Relaxed crystal structures

KVCl3 (P63/mmc), relaxed in PBE+U:
{"group": "P6_3/mmc", "cell": {"a": 7.086, "c": 6.131}, "sites": [["K", "2d", "1/3", "2/3", 0.75], ["V", "2a", 0, 0, 0], ["Cl", "6h", 0.1617, 0.3234, 0.25]]}

LiVMoCl6 (P312), relaxed in r2SCAN+U:
{"group": "P312", "cell": {"a": 6.278, "c": 6.061}, "sites": [["Li", "1e", "2/3", "1/3", 0], ["V", "1a", 0, 0, 0], ["Mo", "1b", 0, 0, 0.5], ["Cl", "6l", 0.313, 0.0013, 0.2485]]}

LiVMoCl6 (P312), relaxed in r2SCAN+U:
{"group": "P312", "cell": {"a": 6.24, "c": 6.297}, "sites": [["Li", "1e", "2/3", "1/3", 0], ["V", "1a", 0, 0, 0], ["Mo", "1b", 0, 0, 0.5], ["Cl", "6l", 0.3108, 0.0027, 0.2495]]}

VTcCl6 (R-3), relaxed in r2SCAN+U:
{"group": "R-3", "cell": {"a": 6.068, "c": 16.525}, "sites": [["V", "3a", 0, 0, 0], ["Tc", "3b", 0, 0, 0.5], ["Cl", "18f", 0.0143, 0.344, 0.085]]}

LiVWCl6 (P312), relaxed in r2SCAN+U:
{"group": "P312", "cell": {"a": 6.278, "c": 6.046}, "sites": [["Li", "1a", 0, 0, 0], ["V", "1c", "1/3", "2/3", 0], ["W", "1d", "1/3", "2/3", 0.5], ["Cl", "6l", 0.0211, 0.3537, 0.2494]]}

VReCl6 (Pnnm), relaxed in r2SCAN+U:
{"group": "Pnnm", "cell": {"a": 6.286, "b": 6.361, "c": 10.957}, "sites": [["V", "2a", 0, 0, 0], ["Re", "2d", 0, 0.5, 0.5], ["Cl", "4g", 0.2676, 0.2939, 0], ["Cl", "8h", 0.232, 0.3527, 0.3521]]}

KVCl3 (Pnma), relaxed in r2SCAN+U:
{"group": "Pnma", "cell": {"a": 6.156, "b": 6.998, "c": 11.758}, "sites": [["K", "4c", 0.2424, 0.25, 0.0874], ["V", "4c", 0.0965, 0.25, 0.7498], ["Cl", "4c", 0.3482, 0.25, 0.5837], ["Cl", "8d", 0.1527, 0.5077, 0.3338]]}

TlVCl3 (Pnma), relaxed in r2SCAN+U:
{"group": "Pnma", "cell": {"a": 6.104, "b": 6.999, "c": 11.941}, "sites": [["Tl", "4c", 0.2429, 0.25, 0.0858], ["V", "4c", 0.069, 0.25, 0.75], ["Cl", "4c", 0.3205, 0.25, 0.5857], ["Cl", "8d", 0.1799, 0.5072, 0.3331]]}
